Relaxed structures: Fm-3m Au(110) on I-42d ZnGeAs2(110)

4 cells of Au(110) on 1 of ZnGeAs2(110), with [1-11] along [1-11]; the film is strained by −2.8% and −4.0% in the plane and +5.5% along its normal. The learned potential PET-MAD placed the film on the substrate, for up to three pairs of terminations. DFT then relaxed up to 6 Å on each side of the interface, with the rest of the substrate held and the rest of the film rigid, and the same atoms of each slab alone.

The interface (As24Au32Ge12Zn12), relaxed in r2SCAN+rVV10:
80
Lattice="6.8673 0 0 -2.2105 6.5018 0 0 0 50.4" pbc="T T F"
As 1.345 3.976 7.586
As 5.852 0.654 7.819
Zn -0.749 3.065 8.358
Ge 1.511 6.154 8.382
Zn 2.263 3.311 9.807
As 2.325 0.848 9.932
Ge -2.172 6.493 9.916
As 4.605 4.05 9.957
As 5.754 0.795 11.94
Ge 5.752 3.236 11.944
As 1.192 4.051 11.919
Zn 1.238 6.501 11.954
Zn 0 0 13.938
As 2.3 0.815 13.941
Ge 2.328 3.251 13.938
As 4.626 4.062 13.935
Ge 3.434 0 15.937
As 5.731 0.811 15.94
Zn -1.105 3.251 15.937
As 1.195 4.066 15.935
Ge 0 0 17.937
As 2.297 0.811 17.934
Zn 2.328 3.251 17.937
As 4.629 4.066 17.939
Zn 3.434 0 19.936
As 5.734 0.815 19.933
Ge -1.105 3.251 19.936
As 1.192 4.062 19.939
Zn 0 0 21.935
As 2.3 0.815 21.938
Ge 2.328 3.251 21.935
As 4.626 4.062 21.933
Ge 3.434 0 23.935
As 5.731 0.811 23.937
Zn -1.105 3.251 23.935
As 1.195 4.066 23.932
As 2.268 0.828 25.927
Zn 2.363 3.267 25.933
As 4.665 4.05 25.935
Ge 4.639 6.479 25.932
As 5.667 0.792 27.915
Ge -0.998 3.217 27.889
Zn 1.125 6.47 27.929
As 1.268 4.058 27.962
Zn -2.033 6.479 29.718
As 4.745 4.039 29.863
Ge 2.392 3.358 30.038
As 2.411 0.913 30.053
Au 0.525 1.238 31.995
Au 5.222 2.898 32.03
Au 2.831 4.565 32.179
Au 0.656 6.177 32.162
Au 5.194 0.539 33.575
Au 2.876 2.119 33.632
Au 0.575 3.705 33.609
Au -1.688 5.345 33.586
Au 0.596 1.295 35.147
Au 5.18 2.923 35.134
Au 2.912 4.565 35.145
Au 0.65 6.164 35.11
Au 5.154 0.479 36.677
Au 2.89 2.104 36.665
Au 0.613 3.732 36.68
Au -1.648 5.363 36.669
Au 0.586 1.289 38.21
Au 5.183 2.915 38.21
Au 2.914 4.54 38.21
Au 0.644 6.166 38.21
Au 5.154 0.476 39.736
Au 2.885 2.101 39.736
Au 0.615 3.727 39.736
Au -1.654 5.352 39.736
Au 0.587 1.286 41.35
Au 5.185 2.912 41.35
Au 2.915 4.537 41.35
Au 0.646 6.163 41.35
Au 5.159 0.473 42.765
Au 2.889 2.098 42.765
Au 0.62 3.724 42.765
Au -1.65 5.349 42.765

The strained slab of Fm-3m Au(110) alone (Au32), relaxed in r2SCAN+rVV10:
32
Lattice="6.8673 0 0 -2.2105 6.5018 0 0 0 24" pbc="T T F"
Au 0.595 1.282 6.712
Au 5.193 2.907 6.712
Au 2.923 4.533 6.712
Au 0.654 6.158 6.712
Au 5.162 0.469 8.109
Au 2.893 2.095 8.109
Au 0.624 3.72 8.109
Au -1.646 5.346 8.109
Au 0.593 1.283 9.708
Au 5.191 2.908 9.708
Au 2.921 4.534 9.708
Au 0.652 6.159 9.708
Au 5.161 0.47 11.207
Au 2.892 2.096 11.207
Au 0.622 3.721 11.207
Au -1.647 5.347 11.207
Au 0.593 1.283 12.78
Au 5.19 2.909 12.78
Au 2.921 4.534 12.78
Au 0.651 6.16 12.78
Au 5.161 0.47 14.306
Au 2.892 2.095 14.306
Au 0.622 3.72 14.306
Au -1.647 5.346 14.306
Au 0.594 1.28 15.92
Au 5.192 2.906 15.92
Au 2.922 4.531 15.92
Au 0.653 6.157 15.92
Au 5.166 0.467 17.334
Au 2.896 2.092 17.334
Au 0.627 3.718 17.334
Au -1.643 5.343 17.334
